Relaxed surfaces of PdBiS (P213)

Miller indices refer to the conventional cell with roughly a = 6.4 Å. A slab's termination, or an adsorbate's site, needn't be the most stable one. Unless it was free, the lattice is the bulk crystal's, which may come from another functional.

A (100) slab with O added as an adsorbate (8 Bi, 1 O, 8 Pd and 8 S atoms), relaxed in r2SCAN with the first 12 atoms held:
25
Lattice="6.3466 0 0 0 6.3466 0 0 0 25.5869" pbc="T T F"
Bi 2.254 2.193 5.985
S 0.711 5.473 6.143
Pd 6.208 3.23 6.799
Pd 2.899 6.127 7.038
S 3.79 3.805 7.387
Bi 5.478 0.708 7.461
Bi 0.778 4.059 9.201
S 2.39 0.856 9.275
Pd 3.261 3.166 9.862
Pd 0.084 0.24 10.052
S 5.6 2.558 10.739
Bi 3.948 5.665 10.732
S 0.737 5.734 12.331
Bi 2.412 2.482 12.358
Pd 6.252 3.408 13.001
Pd 3.092 6.317 13.239
S 3.945 4.023 13.84
Bi 5.588 0.899 13.899
S 2.454 0.598 15.606
Bi 0.798 3.867 15.559
Pd 3.324 2.897 16.023
Pd 0.266 0.105 16.316
S 5.577 2.338 16.874
Bi 3.3 5.217 17.458
O 5.264 5.638 17.516

A (100) slab with O added as an adsorbate (8 Bi, 1 O, 8 Pd and 8 S atoms), relaxed in r2SCAN with the first 12 atoms held:
25
Lattice="6.3466 0 0 0 6.3466 0 0 0 25.5869" pbc="T T F"
Bi 2.254 2.193 5.985
S 0.711 5.473 6.143
Pd 6.208 3.23 6.799
Pd 2.899 6.127 7.038
S 3.79 3.805 7.387
Bi 5.478 0.708 7.461
Bi 0.778 4.059 9.201
S 2.39 0.856 9.275
Pd 3.261 3.166 9.862
Pd 0.084 0.24 10.052
S 5.6 2.558 10.739
Bi 3.948 5.665 10.732
Bi 2.37 2.497 12.334
S 0.715 5.749 12.372
Pd 6.238 3.421 13.066
Pd 3.035 0.011 13.225
S 3.921 4.037 13.813
Bi 5.505 0.911 13.88
Bi 1.015 4.102 15.517
S 2.507 0.682 15.762
Pd 3.501 2.979 16.023
Pd 0.065 0.159 16.295
Bi 4.047 5.4 17.133
S 5.323 2.084 17.221
O 0.116 3.207 17.337

A (100) slab with O added as an adsorbate (8 Bi, 1 O, 8 Pd and 8 S atoms), relaxed in r2SCAN with the first 12 atoms held:
25
Lattice="6.3466 0 0 0 6.3466 0 0 0 25.5869" pbc="T T F"
Bi 2.254 2.193 5.985
S 0.711 5.473 6.143
Pd 6.208 3.23 6.799
Pd 2.899 6.127 7.038
S 3.79 3.805 7.387
Bi 5.478 0.708 7.461
Bi 0.778 4.059 9.201
S 2.39 0.856 9.275
Pd 3.261 3.166 9.862
Pd 0.084 0.24 10.052
S 5.6 2.558 10.739
Bi 3.948 5.665 10.732
Bi 2.381 2.499 12.352
S 0.725 5.752 12.35
Pd 6.237 3.408 13.041
Pd 3.055 6.342 13.215
S 3.933 4.034 13.817
Bi 5.528 0.874 13.869
Bi 0.872 3.921 15.586
S 2.542 0.664 15.724
Pd 3.439 2.97 16.048
Pd 0.103 0.088 16.294
S 5.551 2.284 16.943
Bi 4.057 5.397 17.152
O 5.706 2.597 18.406

A (100) slab with CO added as an adsorbate (8 Bi, 1 C, 1 O, 8 Pd and 8 S atoms), relaxed in r2SCAN with the first 12 atoms held:
26
Lattice="6.3466 0 0 0 6.3466 0 0 0 25.5869" pbc="T T F"
Bi 2.254 2.193 5.985
S 0.711 5.473 6.143
Pd 6.208 3.23 6.799
Pd 2.899 6.127 7.038
S 3.79 3.805 7.387
Bi 5.478 0.708 7.461
Bi 0.778 4.059 9.201
S 2.39 0.856 9.275
Pd 3.261 3.166 9.862
Pd 0.084 0.24 10.052
S 5.6 2.558 10.739
Bi 3.948 5.665 10.732
Bi 2.378 2.469 12.353
S 0.727 5.723 12.37
Pd 6.223 3.396 13.028
Pd 3.061 6.324 13.242
Bi 5.543 0.882 13.861
S 3.918 3.966 13.978
Bi 0.82 4.041 15.515
S 2.594 0.744 15.649
Pd 0.235 0.224 16.283
Pd 3.41 3.195 16.256
S 5.849 2.449 17.041
Bi 4.19 5.74 17.182
C 2.82 2.956 18.06
O 2.555 2.751 19.147

A (100) slab with CO added as an adsorbate (8 Bi, 1 C, 1 O, 8 Pd and 8 S atoms), relaxed in r2SCAN with the first 12 atoms held:
26
Lattice="6.3466 0 0 0 6.3466 0 0 0 25.5869" pbc="T T F"
Bi 2.254 2.193 5.985
S 0.711 5.473 6.143
Pd 6.208 3.23 6.799
Pd 2.899 6.127 7.038
S 3.79 3.805 7.387
Bi 5.478 0.708 7.461
Bi 0.778 4.059 9.201
S 2.39 0.856 9.275
Pd 3.261 3.166 9.862
Pd 0.084 0.24 10.052
S 5.6 2.558 10.739
Bi 3.948 5.665 10.732
Bi 2.379 2.472 12.334
S 0.733 5.731 12.383
Pd 6.25 3.398 13.043
Pd 3.094 6.334 13.23
S 3.917 4.028 13.782
Bi 5.58 0.867 13.966
S 2.563 0.715 15.611
Bi 0.836 3.913 15.581
Pd 3.424 3.025 16.006
Pd 0.172 0.112 16.498
S 5.59 2.46 17.011
Bi 3.993 5.421 17.077
C 0.649 6.161 18.408
O 0.768 6.102 19.536

A (100) slab (8 Bi, 8 Pd and 8 S atoms), relaxed in r2SCAN with the first 12 atoms held:
24
Lattice="6.3466 0 0 0 6.3466 0 0 0 25.5869" pbc="T T F"
Bi 2.254 2.193 5.985
S 0.711 5.473 6.143
Pd 6.208 3.23 6.799
Pd 2.899 6.127 7.038
S 3.79 3.805 7.387
Bi 5.478 0.708 7.461
Bi 0.778 4.059 9.201
S 2.39 0.856 9.275
Pd 3.261 3.166 9.862
Pd 0.084 0.24 10.052
S 5.6 2.558 10.739
Bi 3.948 5.665 10.732
S 0.746 5.729 12.347
Bi 2.4 2.487 12.352
Pd 6.264 3.411 13.033
Pd 3.088 6.335 13.225
S 3.956 4.024 13.814
Bi 5.571 0.883 13.889
Bi 0.873 3.875 15.621
S 2.564 0.625 15.697
Pd 3.454 2.949 16.045
Pd 0.147 0.048 16.288
S 5.641 2.291 16.939
Bi 4.1 5.359 17.103

A (100) slab (8 Bi, 8 Pd and 8 S atoms), relaxed in r2SCAN:
24
Lattice="6.3466 0 0 0 6.3466 0 0 0 25.5869" pbc="T T F"
Bi 2.254 2.193 7.235
S 0.711 5.473 7.393
Pd 6.208 3.23 8.049
Pd 2.899 6.127 8.288
S 3.79 3.805 8.637
Bi 5.478 0.708 8.711
S 2.39 0.856 10.525
Bi 0.778 4.059 10.451
Pd 3.261 3.166 11.112
Pd 0.084 0.24 11.302
S 5.6 2.558 11.989
Bi 3.948 5.665 11.982
Bi 2.399 2.491 13.605
S 0.746 5.731 13.598
Pd 6.262 3.413 14.285
Pd 3.085 6.34 14.475
Bi 5.569 0.886 15.136
S 3.956 4.03 15.062
Bi 0.869 3.882 16.876
S 2.557 0.631 16.95
Pd 3.447 2.954 17.299
Pd 0.139 0.057 17.538
S 5.636 2.3 18.194
Bi 4.093 5.366 18.352

A (210) slab (16 Bi, 16 Pd and 16 S atoms), relaxed in r2SCAN:
48
Lattice="6.3466 0 0 0 14.1914 0 0 0 25.7116" pbc="T T F"
S 3.596 12.108 8.02
Bi 4.179 1.581 8.084
Pd 5.634 13.03 8.265
S 5.43 8.816 8.376
Pd 3.199 9.832 8.608
Bi 5.135 5.052 8.8
S 0.965 0.347 8.882
S 2.535 3.528 8.894
Bi 2.334 7.28 8.895
Bi 0.672 10.794 8.913
Pd 0.203 2.663 8.976
Pd 3.249 13.886 9.848
Pd 6.231 7.209 10.128
S 3.84 6.832 11.037
Bi 5.74 13.742 10.989
S 5.655 3.334 11.115
Bi 4.059 10.263 11.132
Pd 3.341 4.275 11.206
Bi 2.501 1.679 11.649
Pd 0.239 11.225 11.603
Bi 0.89 5.353 11.833
S 2.553 12.329 11.766
S 0.828 8.824 11.98
Pd 6.319 1.555 12.814
Pd 3.146 8.379 12.898
S 4.001 1.11 13.732
Bi 4.064 4.581 13.878
S 5.727 11.797 13.945
Bi 5.674 8.255 14.063
Pd 3.412 12.9 14.109
Pd 0.168 5.659 14.506
S 2.481 6.6 14.597
Bi 0.886 13.862 14.579
S 0.667 3.102 14.675
Bi 2.567 10.383 14.722
Pd 3.058 2.725 15.584
Pd 0.076 10.24 15.863
Pd 3.376 7.271 16.736
Bi 5.507 2.654 16.816
S 5.708 6.406 16.817
S 4.138 9.587 16.83
Bi 3.846 13.331 16.798
Bi 1.962 4.882 16.911
Pd 0.026 0.102 17.103
S 2.256 1.118 17.335
Pd 2.461 11.096 17.447
Bi 1.005 8.353 17.628
S 0.423 12.017 17.691

A (201) slab (16 Bi, 16 Pd and 16 S atoms), relaxed in r2SCAN:
48
Lattice="6.3466 0 0 0 14.1914 0 0 0 25.3054" pbc="T T F"
S 3.358 1.803 7.42
S 2.226 12.331 7.849
Bi 2.366 6.577 8
Pd 3.119 4.005 8.145
Bi 3.982 10.418 8.099
Bi 0.782 1.312 8.433
Bi 5.84 4.508 8.431
Pd 0.032 11.492 8.704
Pd 3.164 0.049 9.079
Pd 6.253 7.09 9.152
S 0.798 9.364 9.409
S 5.523 13.493 9.428
S 3.917 7.376 9.977
S 2.46 3.891 10.362
Pd 3.111 9.708 10.542
Pd 0.196 2.933 10.641
Bi 4.02 1.828 10.929
Bi 2.438 12.371 10.922
Bi 5.626 10.285 11.406
Bi 0.872 6.67 11.624
Pd 6.264 12.94 11.83
Pd 3.365 5.621 11.876
S 0.818 1.122 12.311
S 5.647 4.709 12.316
S 2.473 9.483 12.989
S 3.991 13.069 12.994
Pd 0.192 8.57 13.43
Pd 3.091 1.251 13.475
Bi 4.045 7.522 13.681
Bi 2.453 3.907 13.899
Bi 5.611 1.82 14.384
Bi 0.847 12.363 14.376
Pd 3.369 11.258 14.665
Pd 6.284 4.484 14.764
S 5.633 10.3 14.943
S 0.743 6.816 15.329
S 2.35 0.698 15.877
S 3.972 4.827 15.897
Pd 3.08 7.102 16.153
Pd 6.337 14.142 16.226
Pd 3.206 2.699 16.601
Bi 2.667 9.684 16.875
Bi 3.956 12.88 16.872
Bi 0.809 3.773 17.206
Pd 6.292 10.186 17.161
Bi 5.539 7.614 17.305
S 5.399 1.861 17.456
S 0.185 12.388 17.885

A (110) slab (12 Bi, 12 Pd and 12 S atoms), relaxed in r2SCAN with the first 12 atoms held:
36
Lattice="6.3466 0 0 0 8.9754 0 0 0 26.8156" pbc="T T F"
S 2.455 1.016 11.718
Pd 6.233 4.648 11.718
Bi 3.977 7.839 11.718
Pd 0.113 0 11.878
S 3.891 4.488 12.733
S 0.718 6.732 12.946
Pd 3.287 2.244 13.801
S 5.628 1.228 13.962
Bi 0.804 3.38 13.962
Pd 3.06 6.571 13.962
Bi 2.37 0 15.069
Bi 5.543 6.732 15.098
Bi 4.066 3.288 7.266
S 2.293 5.244 7.631
S 1.11 2.081 7.653
Pd 5.644 0.761 8.139
S 3.576 8.777 8.191
Pd 0.142 4.093 8.292
Pd 2.993 1.934 9.386
Pd 3.211 6.688 9.376
Bi 0.742 7.906 9.457
S 5.523 5.781 9.558
Bi 5.488 2.243 10.483
Bi 2.365 4.367 10.527
Pd 6.274 0.167 16.228
Bi 3.974 3.382 16.156
S 2.392 5.515 16.166
Pd 0.119 4.488 16.348
S 3.874 8.909 17.253
S 0.588 2.264 17.538
Pd 3.483 6.557 18.027
Pd 2.951 2.029 18.266
S 5.803 5.806 18.369
Bi 1.02 7.875 18.387
Bi 5.316 2.222 19.627
Bi 3.191 4.36 19.647
